Relaxed crystal structures

LiYNi2As2 (P-3m1), relaxed in r2SCAN:
{"group": "P-3m1", "cell": {"a": 4.039, "c": 6.475}, "sites": [["Li", "1a", 0, 0, 0], ["Y", "1b", 0, 0, 0.5], ["Ni", "2d", "1/3", "2/3", 0.1686], ["As", "2d", "1/3", "2/3", 0.7827]]}

LaNiAs (P-6m2), relaxed in PBE:
{"group": "P-6m2", "cell": {"a": 4.178, "c": 4.124}, "sites": [["La", "1a", 0, 0, 0], ["Ni", "1d", "1/3", "2/3", 0.5], ["As", "1f", "2/3", "1/3", 0.5]]}

LaNiAsH (P3m1), relaxed in r2SCAN:
{"group": "P3m1", "cell": {"a": 4.181, "c": 4.207}, "sites": [["La", "1a", 0, 0, 0], ["Ni", "1b", "1/3", "2/3", 0.4604], ["As", "1c", "2/3", "1/3", 0.5163], ["H", "1b", "1/3", "2/3", 0.0811]]}

CaNiAsH (P3m1), relaxed in r2SCAN:
{"group": "P3m1", "cell": {"a": 4.011, "c": 4.264}, "sites": [["Ca", "1a", 0, 0, 0], ["Ni", "1b", "1/3", "2/3", 0.4579], ["As", "1c", "2/3", "1/3", 0.5225], ["H", "1b", "1/3", "2/3", 0.1009]]}

MgNiAsH (P-6m2), relaxed in r2SCAN:
{"group": "P-6m2", "cell": {"a": 4.055, "c": 3.404}, "sites": [["Mg", "1a", 0, 0, 0], ["Ni", "1d", "1/3", "2/3", 0.5], ["As", "1f", "2/3", "1/3", 0.5], ["H", "1c", "1/3", "2/3", 0]]}

YNiAsH (P3m1), relaxed in r2SCAN:
{"group": "P3m1", "cell": {"a": 4.045, "c": 3.931}, "sites": [["Y", "1a", 0, 0, 0], ["Ni", "1b", "1/3", "2/3", 0.4603], ["As", "1c", "2/3", "1/3", 0.5198], ["H", "1b", "1/3", "2/3", 0.0548]]}

ScNiAsH (P3m1), relaxed in PBE:
{"group": "P3m1", "cell": {"a": 3.98, "c": 3.651}, "sites": [["Sc", "1a", 0, 0, 0], ["Ni", "1b", "1/3", "2/3", 0.4704], ["As", "1c", "2/3", "1/3", 0.5176], ["H", "1b", "1/3", "2/3", 0.0154]]}

LaNiAsN (P-6m2), relaxed in r2SCAN:
{"group": "P-6m2", "cell": {"a": 4.343, "c": 3.958}, "sites": [["La", "1a", 0, 0, 0], ["Ni", "1d", "1/3", "2/3", 0.5], ["As", "1f", "2/3", "1/3", 0.5], ["N", "1c", "1/3", "2/3", 0]]}

LiNiAsH (P-6m2), relaxed in r2SCAN:
{"group": "P-6m2", "cell": {"a": 4.078, "c": 3.136}, "sites": [["Li", "1a", 0, 0, 0], ["Ni", "1d", "1/3", "2/3", 0.5], ["As", "1f", "2/3", "1/3", 0.5], ["H", "1c", "1/3", "2/3", 0]]}

NaNiAsH (P-6m2), relaxed in r2SCAN:
{"group": "P-6m2", "cell": {"a": 4.237, "c": 3.253}, "sites": [["Na", "1a", 0, 0, 0], ["Ni", "1d", "1/3", "2/3", 0.5], ["As", "1f", "2/3", "1/3", 0.5], ["H", "1c", "1/3", "2/3", 0]]}

Li2NiAsH (R3m), relaxed in r2SCAN:
{"group": "R3m", "cell": {"a": 3.969, "c": 14.346}, "sites": [["Ni", "3a", 0, 0, 0], ["H", "3a", 0, 0, 0.8948], ["Li", "3a", 0, 0, 0.7678], ["Li", "3a", 0, 0, 0.5719], ["As", "3a", 0, 0, 0.3588]]}

Li2NiAsH (P4/mmm), relaxed in r2SCAN:
{"group": "P4/mmm", "cell": {"a": 3.699, "c": 3.721}, "sites": [["As", "1a", 0, 0, 0], ["Ni", "1c", 0.5, 0.5, 0], ["H", "1d", 0.5, 0.5, 0.5], ["Li", "2e", 0, 0.5, 0.5]]}

LaNiAsH2 (P-6m2), relaxed in r2SCAN:
{"group": "P-6m2", "cell": {"a": 4.16, "c": 4.451}, "sites": [["La", "1a", 0, 0, 0], ["Ni", "1d", "1/3", "2/3", 0.5], ["As", "1f", "2/3", "1/3", 0.5], ["H", "2h", "1/3", "2/3", 0.1587]]}

CaNiAsH2 (P-6m2), relaxed in r2SCAN:
{"group": "P-6m2", "cell": {"a": 4.056, "c": 4.346}, "sites": [["Ca", "1a", 0, 0, 0], ["Ni", "1d", "1/3", "2/3", 0.5], ["As", "1f", "2/3", "1/3", 0.5], ["H", "2h", "1/3", "2/3", 0.1464]]}

SrNiAsH2 (P-6m2), relaxed in r2SCAN:
{"group": "P-6m2", "cell": {"a": 4.138, "c": 4.638}, "sites": [["Sr", "1a", 0, 0, 0], ["Ni", "1d", "1/3", "2/3", 0.5], ["As", "1f", "2/3", "1/3", 0.5], ["H", "2h", "1/3", "2/3", 0.1708]]}

CaNiAsH2 (P63/mmc), relaxed in r2SCAN:
{"group": "P6_3/mmc", "cell": {"a": 4.09, "c": 8.233}, "sites": [["Ca", "2a", 0, 0, 0], ["Ni", "2c", "1/3", "2/3", 0.25], ["As", "2d", "1/3", "2/3", 0.75], ["H", "4f", "1/3", "2/3", 0.0621]]}

CaNiAsH2 (Immm), relaxed in r2SCAN:
{"group": "Immm", "cell": {"a": 4.063, "b": 7.174, "c": 8.496}, "sites": [["Ca", "4j", 0.5, 0, 0.2534], ["As", "4g", 0, 0.1687, 0], ["Ni", "4h", 0, 0.1786, 0.5], ["H", "8l", 0, 0.158, 0.3203]]}

SrNiAsH2 (P63/mmc), relaxed in r2SCAN:
{"group": "P6_3/mmc", "cell": {"a": 4.177, "c": 8.923}, "sites": [["Sr", "2a", 0, 0, 0], ["Ni", "2c", "1/3", "2/3", 0.25], ["As", "2d", "1/3", "2/3", 0.75], ["H", "4f", "1/3", "2/3", 0.0778]]}

SrNiAsH2 (P63/mmc), relaxed in r2SCAN:
{"group": "P6_3/mmc", "cell": {"a": 4.158, "c": 18.221}, "sites": [["Sr", "2a", 0, 0, 0], ["Sr", "2b", 0, 0, 0.25], ["Ni", "4f", "1/3", "2/3", 0.1218], ["As", "4f", "1/3", "2/3", 0.6251], ["H", "4f", "1/3", "2/3", 0.2052], ["H", "4f", "1/3", "2/3", 0.0377]]}
